Relaxed surfaces of Sc5TaC4 (C2)

Miller indices refer to the conventional cell with roughly a = 5.7 Å, b = 9.8 Å, c = 5.7 Å, beta = 109.0°. A slab's termination, or an adsorbate's site, needn't be the most stable one. Unless it was free, the lattice is the bulk crystal's, which may come from another functional.

A (131) slab (20 C, 25 Sc and 5 Ta atoms), relaxed in r2SCAN with the first 10 atoms held:
50
Lattice="7.3893 0 0 -2.852 8.7202 0 0 0 24.5515" pbc="T T F"
Sc 4.942 1.619 12.132
C 2.912 8.197 12.144
C 2.759 1.025 12.21
C 4.241 3.8 12.248
Sc -0.831 4.559 12.241
C 1.4 5.169 12.213
Sc 3.547 5.989 12.165
Sc 0.625 0.209 12.272
Sc 0.748 7.488 12.31
Ta 2.278 3.162 12.419
Sc 1.927 3.023 7.336
Sc 0.535 7.445 7.437
C -0.23 2.491 7.543
C -1.569 6.587 7.542
Sc 0.653 0.215 7.595
C 2.77 0.925 7.593
C 1.292 5.243 7.618
Sc 4.995 1.635 7.672
Sc 3.58 6 7.683
Ta -0.653 4.62 7.783
Sc -0.187 2.347 9.806
C -0.82 4.568 9.83
Sc -1.635 6.72 9.788
C 0.48 0.16 9.906
Sc 2.798 0.929 9.864
C 5.047 1.545 9.879
Sc 1.42 5.287 9.932
C 3.567 6.099 9.881
Sc 4.399 3.851 9.976
Ta 3.066 8.244 10.074
Sc 2.738 0.89 14.488
C 2.125 3.113 14.501
Sc 1.289 5.259 14.486
C 0.593 0.085 14.559
Sc -0.048 2.398 14.624
Sc 4.36 3.89 14.596
C -0.891 4.654 14.557
C 0.596 7.439 14.605
Sc 2.916 8.154 14.567
Ta -1.401 6.788 14.747
Sc 0.454 0.156 16.815
Sc 2.158 3.062 16.77
Sc -0.936 4.523 16.831
C -1.563 6.735 16.785
Ta 5.223 1.717 16.858
C -0.256 2.335 16.856
C 4.299 3.676 16.875
Sc 0.704 7.542 16.852
C 2.783 8.314 16.866
Sc 3.7 6.03 16.987

A (11-1) slab (12 C, 15 Sc and 3 Ta atoms), relaxed in r2SCAN with the first 10 atoms held:
30
Lattice="5.7207 0 0 -1.9083 6.3298 0 0 0 25.9223" pbc="T T F"
Sc -0.928 3.166 11.616
Ta 0.161 0.042 11.681
C 0.872 1.906 12.24
C -0.127 5.211 12.244
Sc 2.862 0.856 12.982
Sc 1.87 4.01 12.963
C 2.844 6.028 13.537
C 3.706 2.839 13.743
Sc -0.108 1.686 14.307
Sc -1.102 4.838 14.287
Sc 1.971 0.607 7.581
Ta 1.114 3.77 7.704
C 2.698 2.621 8.115
C 1.777 5.637 8.067
Sc 4.702 1.401 8.757
Sc 3.773 4.598 8.809
C -0.024 3.44 9.344
C 0.84 0.256 9.49
Sc 1.747 2.226 10.187
Sc 0.826 5.448 10.195
Sc 1.973 5.77 15.721
Ta 3.068 2.638 15.805
C 4.674 1.476 16.465
C 3.764 4.505 16.459
Sc 0.925 0.266 17.094
Sc 0.031 3.444 17.081
C 1.944 2.302 17.638
C 0.9 5.443 17.747
Sc 3.545 1.025 18.363
Sc 2.596 4.264 18.356

A (10-1) slab (20 C, 25 Sc and 5 Ta atoms), relaxed in r2SCAN:
50
Lattice="6.6112 0 0 0 9.9477 0 0 0 24.3008" pbc="T T F"
Sc 1.653 2.523 7.528
Sc 4.944 2.486 7.548
C 0.083 0.749 7.584
C 3.223 0.751 7.591
C 3.309 4.098 7.599
Sc 4.946 5.549 7.556
Sc 1.667 5.596 7.57
Sc 4.957 9.285 7.647
C 6.608 4.1 7.739
Ta 1.65 9.411 7.728
C 1.653 9.15 9.733
C 1.577 5.773 9.832
C 5.029 5.771 9.821
Sc 3.326 7.466 9.846
Sc 6.605 7.52 9.85
Sc 3.33 0.748 9.875
Sc 6.584 0.802 9.871
Sc 3.306 4.246 9.857
Ta 6.61 4.413 9.867
C 4.956 9.117 9.94
C 0.002 4.146 12.037
C 3.385 0.79 12.148
C 6.535 0.79 12.153
Sc 1.654 2.519 12.15
Sc 4.96 2.565 12.15
Sc 1.654 5.682 12.15
Sc 4.96 5.726 12.15
Sc 1.654 9.26 12.15
Ta 4.96 9.386 12.15
C 3.306 4.146 12.264
Sc 6.59 0.748 14.426
Sc 3.336 0.802 14.43
Sc 0.003 4.246 14.444
Ta 3.31 4.413 14.434
C 4.964 9.117 14.361
C 1.732 5.773 14.469
C 4.891 5.771 14.479
Sc 3.315 7.52 14.451
Sc 6.594 7.466 14.455
C 1.656 9.15 14.568
C 3.312 4.1 16.561
Ta 1.659 9.411 16.572
C 3.226 0.749 16.717
C 0.086 0.751 16.71
C -0.001 4.098 16.702
Sc 4.974 5.549 16.744
Sc 1.642 5.596 16.731
Sc 4.962 9.285 16.653
Sc 1.656 2.523 16.772
Sc 4.976 2.486 16.753

A (12-1) slab (28 C, 35 Sc and 7 Ta atoms), relaxed in r2SCAN with the first 28 atoms held:
70
Lattice="6.6112 0 0 -0.0062 13.5327 0 0 0 27.6867" pbc="T T F"
C 0.078 3.223 11.834
C 3.237 3.219 11.838
Sc 1.654 9.921 11.775
Sc 4.96 9.955 11.806
C 1.661 0.541 12.33
C 4.962 0.387 12.496
Sc 0.003 7.333 12.508
Ta 3.309 7.447 12.613
Sc 1.657 4.519 13.033
Sc 4.963 4.487 13.004
Sc 0.006 1.634 13.492
Sc 3.312 1.6 13.461
C 1.729 8.434 13.52
C 4.888 8.431 13.524
C 3.312 5.752 14.016
C 0.003 5.599 14.183
Sc 1.654 12.544 14.194
Ta 4.96 12.658 14.299
Sc 0.003 9.699 14.69
Sc 3.309 9.731 14.719
Sc 4.963 6.811 15.147
C 3.387 0.113 15.206
C 6.545 0.109 15.21
Sc 1.657 6.845 15.178
C 4.964 10.963 15.702
Sc 3.312 4.223 15.88
C 1.654 10.81 15.869
Ta 0.006 4.337 15.985
Sc 1.655 5.164 7.571
Ta 4.957 5.213 7.744
Sc 0.035 2.365 8.253
Sc 3.281 2.378 8.252
C 6.527 6.247 8.435
C 3.387 6.263 8.427
C 4.96 3.6 9.002
C 1.655 3.523 9.074
Sc 3.299 10.47 9.248
Ta 0.007 10.518 9.369
Sc 1.67 7.578 9.553
Sc 4.953 7.601 9.595
C 1.569 11.504 10.119
C 5.038 11.514 10.097
Sc 0.028 4.752 10.191
Sc 3.282 4.792 10.223
C 0.003 8.877 10.572
C 3.302 8.743 10.706
Sc 4.959 2.13 10.907
Ta 1.658 2.216 10.978
Sc 0.004 12.913 11.214
Sc 3.306 12.881 11.199
Sc 1.662 1.397 16.25
Sc 4.972 1.458 16.272
Sc 0.013 11.924 16.841
Sc 3.299 11.944 16.854
C 1.581 5.265 16.98
C 5.038 5.271 16.975
C 3.309 2.505 17.434
C 0.007 2.633 17.353
Sc 4.957 9.419 17.498
Ta 1.663 9.494 17.578
Sc 0.007 6.623 18.089
Sc 3.314 6.564 18.1
Sc 1.689 3.521 18.404
Sc 4.93 3.543 18.41
C 0.067 10.352 18.416
C 3.246 10.368 18.423
C 1.665 7.863 19.068
C 4.959 7.795 19.152
Sc -0.001 8.928 19.998
Sc 3.318 8.918 19.999

A (010) slab (12 C, 15 Sc and 3 Ta atoms), relaxed in r2SCAN with the first 10 atoms held:
30
Lattice="5.6525 0 0 1.7898 5.3654 0 0 0 28.0991" pbc="T T F"
Sc 3.721 2.683 12.424
Sc 0 0 12.467
C 4.594 1.277 14.04
C 2.848 4.088 14.04
Sc 0.895 2.683 14.18
Ta 2.826 0 14.334
Sc 0 0 15.631
Sc 3.721 2.683 15.585
C 1.906 1.283 15.675
C 5.537 4.082 15.675
Sc 2.826 0 7.618
Sc 0.895 2.683 7.61
C 1.789 1.291 9.008
C 5.653 4.074 9.008
Sc 3.721 2.683 9.222
Ta 0 0 9.365
Sc 2.826 0 10.705
C 4.734 1.279 10.687
Sc 0.895 2.683 10.661
C 2.708 4.086 10.687
Sc 0.895 2.683 17.414
Sc 2.826 0 17.453
C 1.802 1.307 19.033
C 5.64 4.059 19.033
Sc 3.721 2.683 19.226
Ta 0 0 19.322
Sc 2.826 0 20.533
C 4.727 1.275 20.52
Sc 0.895 2.683 20.524
C 2.716 4.09 20.52

A (33-2) slab (28 C, 35 Sc and 7 Ta atoms), relaxed in r2SCAN with the first 28 atoms held:
70
Lattice="5.7207 0 0 2.7884 16.9033 0 0 0 27.2099" pbc="T T F"
C 6.453 14.603 11.571
C 5.475 9.003 11.698
Sc 1.661 7.746 11.96
Sc 2.722 13.403 12.032
Ta 1.045 2.166 12.13
C 4.612 12.144 12.285
C 2.665 0.902 12.39
Sc 6.387 10.806 12.718
Sc 5.677 5.21 12.837
Sc 7.451 16.464 12.791
C 1.756 3.835 13.131
C 3.566 15.138 13.258
Sc 5.473 13.881 13.52
Sc 3.746 2.635 13.592
Ta 4.857 8.301 13.69
C 5.636 1.375 13.845
C 6.478 7.037 13.95
Sc 1.69 0.038 14.278
Sc 2.754 5.695 14.351
Sc 3.769 11.345 14.397
C 5.568 9.969 14.691
C 4.59 4.369 14.818
Sc 0.776 3.112 15.08
Sc 1.838 8.769 15.151
Ta 2.949 14.435 15.25
C 3.728 7.509 15.405
C 4.57 13.171 15.51
Sc 5.503 6.172 15.838
Ta 3.975 0.612 7.639
C 8.355 16.385 7.899
Sc 4.4 15.152 8.159
Sc 2.874 3.702 8.304
C 4.591 2.315 8.487
Sc 0.877 1.21 8.93
C 5.635 16.751 9.113
Ta 1.997 6.729 9.17
C 3.586 5.524 9.306
Sc 5.594 4.205 9.635
Sc 7.511 15.341 9.69
Sc 6.607 9.819 9.821
C 2.645 8.468 9.97
C 3.863 14.168 9.967
C 1.757 2.912 10.075
Sc 3.639 1.605 10.477
Sc 4.624 7.271 10.484
C 6.561 6.021 10.681
Ta 5.551 13.001 10.698
C 7.209 11.62 10.755
Sc 2.636 4.652 11.228
Sc 3.575 10.318 11.227
Sc 4.651 15.927 11.24
Sc 4.77 0.586 15.912
Sc 6.559 11.844 15.867
C 2.735 10.537 16.277
C 3.647 16.09 16.319
Sc 4.534 9.302 16.542
Sc 5.643 14.912 16.641
Ta 3.907 3.638 16.705
C 7.558 13.658 16.937
C 5.556 2.39 17.124
Sc 2.895 6.663 17.347
Sc 3.459 12.249 17.314
Sc 1.818 1.031 17.432
C 4.513 5.283 17.79
C 6.493 16.68 17.806
Sc 8.191 15.403 18.108
Sc 0.855 4.027 18.2
C 2.79 2.891 18.46
Sc 4.431 1.524 18.876
Sc 3.642 4.522 19.573

A (13-1) slab (16 C, 20 Sc and 4 Ta atoms), relaxed in r2SCAN with the first 14 atoms held:
40
Lattice="6.6112 0 0 -1.6574 8.4905 0 0 0 25.5616" pbc="T T F"
C 1.655 5.418 11.381
C 0.072 8.146 11.427
C 3.231 8.142 11.43
C 4.956 5.235 11.513
Sc 3.306 6.232 12.699
Sc 0 6.259 12.737
Sc 0.003 0.662 12.825
Sc 3.309 0.688 12.86
Sc 1.654 3.55 12.904
Ta 4.96 3.64 13.029
C 4.964 1.701 14.068
C -0.072 4.424 14.118
C 3.381 4.428 14.115
C 1.654 1.517 14.201
Sc 3.309 2.427 7.65
Ta -0.007 2.431 7.819
Sc 0.028 8.025 7.764
Sc 3.274 8.041 7.765
C -0.001 0.6 8.735
C 1.564 3.299 8.689
C 5.04 3.321 8.696
C 3.306 0.518 8.79
Sc 0.006 4.506 10.038
Sc 3.307 4.482 10.019
Sc 1.676 1.501 10.129
Sc 4.934 1.539 10.175
Sc 4.953 7.266 10.308
Ta 1.652 7.335 10.388
Sc 0.01 2.421 15.376
Sc 3.302 2.438 15.391
Sc 1.656 5.495 15.436
Sc 4.958 5.547 15.46
Sc 3.296 8.339 15.525
Ta 0.007 8.388 15.616
C 0.066 0.558 16.61
C 3.244 0.573 16.625
C 0.007 6.472 16.734
C 3.301 6.389 16.794
Sc 1.659 7.307 17.865
Sc 4.951 7.323 17.866

A (17-1) slab (32 C, 40 Sc and 8 Ta atoms), relaxed in r2SCAN with the first 36 atoms held:
80
Lattice="6.6112 0 0 -1.6636 16.8085 0 0 0 27.4661" pbc="T T F"
Sc 3.306 2.213 11.522
Sc 0 2.225 11.564
C 1.648 6.965 11.742
C 4.957 7.181 11.675
Sc 3.299 11.912 11.827
Sc -0.006 11.926 11.871
Sc 4.957 4.923 12.521
C -0.078 9.745 12.593
C 3.375 9.75 12.591
Ta 1.651 4.969 12.669
Sc 4.951 14.639 12.88
Sc 1.645 14.652 12.921
C 1.655 2.799 13.033
C 4.956 2.583 13.099
Sc -0.003 7.53 13.185
Sc 3.303 7.544 13.229
Sc 1.654 0.541 13.878
C 0.072 5.368 13.949
Ta 4.96 0.587 14.026
C 3.231 5.363 13.95
Sc 1.648 10.257 14.237
Sc 4.954 10.27 14.279
C 3.3 15.225 14.39
Sc 3.306 3.148 14.542
C -0.01 15.009 14.457
Sc 0 3.162 14.586
Sc 3.299 12.968 15.236
C -0.072 0.981 15.308
C 3.381 0.986 15.306
Ta -0.006 13.014 15.383
Sc 1.651 5.888 15.636
Sc 4.957 5.875 15.595
C -0.003 10.843 15.747
C 3.299 10.627 15.814
Sc 1.645 15.588 15.944
Sc 4.951 15.575 15.9
Sc 0.01 15.11 7.711
Sc 3.275 15.117 7.718
Sc 3.308 1.116 8.56
Ta -0.008 1.077 8.723
Sc -0.01 11.056 8.928
Sc 3.302 11.06 8.919
C 1.641 15.736 9.004
C 4.946 15.845 8.971
C 1.561 1.593 9.838
C 5.041 1.604 9.851
Sc 4.951 13.639 9.863
Ta 1.643 13.695 9.977
Sc -0.003 6.709 10.317
Sc 3.302 6.703 10.332
C 4.952 11.333 10.302
C 1.646 11.504 10.253
Sc 0.008 16.249 10.586
Sc 3.274 16.265 10.633
Sc 1.648 9.321 11.178
C 3.222 14.104 11.247
Ta 4.954 9.362 11.32
C 0.066 14.107 11.252
C 1.591 13.381 16.508
C 5.006 13.373 16.505
Sc -0.004 8.64 16.627
Ta 3.304 8.659 16.738
Sc 1.656 1.643 16.909
Sc 4.958 1.684 16.941
C 3.31 6.468 17.109
C -0.005 6.352 17.156
Sc 1.653 11.199 17.205
Sc 4.949 11.204 17.217
Sc 3.301 4.326 17.924
C 1.72 9.014 17.881
C 4.886 9.021 17.883
Ta 0.004 4.367 18.026
C 0.007 2.178 18.436
C 3.301 2.062 18.474
Sc 1.656 6.87 18.573
Sc 4.953 6.864 18.563
C 1.582 4.666 19.203
C 5.027 4.655 19.196
Sc 1.656 2.602 19.784
Sc 4.956 2.61 19.791

A (22-1) slab (20 C, 25 Sc and 5 Ta atoms), relaxed in r2SCAN with the first 18 atoms held:
50
Lattice="5.7207 0 0 -1.024 10.8811 0 0 0 27.6485" pbc="T T F"
Sc 2.575 3.794 11.694
Ta 1.045 1.175 12.297
C 1.641 10.768 12.373
Sc 3.638 9.383 12.578
C -0.246 8.003 12.849
Sc 1.661 6.722 12.929
Sc -0.044 4.086 13.433
C 1.756 2.683 13.527
Sc 3.746 1.429 13.81
C 5.636 0.146 13.88
Sc 0.666 9.642 14.118
Ta 4.857 7.023 14.72
C 0.757 5.734 14.796
Sc 2.754 4.35 15.001
C 4.59 2.97 15.273
Sc 0.776 1.688 15.352
Sc 3.769 9.934 15.856
C -0.152 8.53 15.95
Ta 3.952 0.286 7.619
C 4.525 10.01 7.701
Sc 0.578 8.75 7.79
C 4.581 1.847 8.704
Sc 2.825 3.215 8.68
Sc 0.853 0.673 8.987
C 1.806 10.193 8.971
Sc 3.68 8.739 9.329
C 0.05 7.517 9.439
C 3.406 4.884 9.865
Ta 1.743 6.245 10.005
Sc -0.219 3.518 10.172
C 1.701 2.189 10.36
Sc 3.617 0.854 10.571
Sc 0.841 9.066 10.965
C 2.667 7.696 11.095
Sc 4.627 6.481 11.234
C 0.78 5.169 11.457
Sc 1.851 7.307 16.195
C 3.733 5.994 16.472
Sc -0.208 4.583 16.569
Ta 3.919 1.969 17.047
C 5.575 0.685 17.281
Sc 0.837 10.197 17.358
C 2.724 8.881 17.615
Sc 4.52 7.625 17.703
Sc 2.91 4.867 18.157
C 4.536 3.428 18.363
Sc 0.869 2.142 18.586
C 2.803 0.985 18.681
Sc 3.424 10.463 18.911
Sc 3.661 2.427 20.023

A (110) slab (24 C, 30 Sc and 6 Ta atoms), relaxed in r2SCAN with the first 24 atoms held:
60
Lattice="7.3893 0 0 0.0996 8.6501 0 0 0 29.06" pbc="T T F"
Sc 0.297 2.589 12.17
Sc 4.041 6.914 12.17
C 2.444 3.253 12.654
C 6.188 7.578 12.654
Sc 4.675 3.75 13.008
Sc 1.03 8.075 13.008
C 3.248 0.06 13.425
C 6.992 4.385 13.425
Ta 5.211 0.504 13.915
Ta 1.566 4.829 13.915
Sc 2.547 1.957 14.508
Sc 6.291 6.282 14.508
C 4.73 2.414 14.895
C 1.085 6.739 14.895
Sc 6.864 3.066 15.389
Sc 3.219 7.391 15.389
C 1.725 3.751 15.677
C 5.469 8.076 15.677
Sc 3.889 4.258 16.201
Sc 0.244 8.583 16.201
Sc 4.735 1.271 16.89
Sc 1.09 5.597 16.89
C 6.882 1.935 17.374
C 3.237 6.26 17.374
Sc 7.135 8.404 7.547
C 1.645 0.514 8.001
Sc 3.811 0.832 8.435
Sc 0.621 5.059 8.385
C 6.148 1.383 8.686
C 2.697 5.666 8.8
C 6.813 6.796 9.057
Ta 0.763 1.827 9.281
Ta 4.602 6.302 9.312
Sc 1.8 7.57 9.633
Sc 5.494 3.231 9.81
C 0.3 3.771 10.096
C 3.993 8.059 10.159
Sc 6.105 0.001 10.627
Sc 2.549 4.343 10.64
C 4.725 5.079 10.937
C 0.891 0.716 10.986
Sc 6.883 5.607 11.402
Sc 3.074 1.236 11.499
Sc 1.733 2.445 17.665
Sc 5.454 6.783 17.738
C 4.061 3.063 18.137
C 0.365 7.389 18.22
Ta 6.052 3.518 18.573
Ta 2.355 7.825 18.668
Sc 6.987 0.66 19.237
Sc 3.294 4.912 19.224
C 1.808 1.204 19.585
C 5.456 5.439 19.823
Sc 3.925 1.755 19.929
Sc 0.283 6.075 20.039
C 2.484 6.67 20.294
C 6.266 2.51 20.382
Sc 1.041 2.732 20.834
Sc 4.484 7.103 20.869
Sc 5.425 4.081 21.505
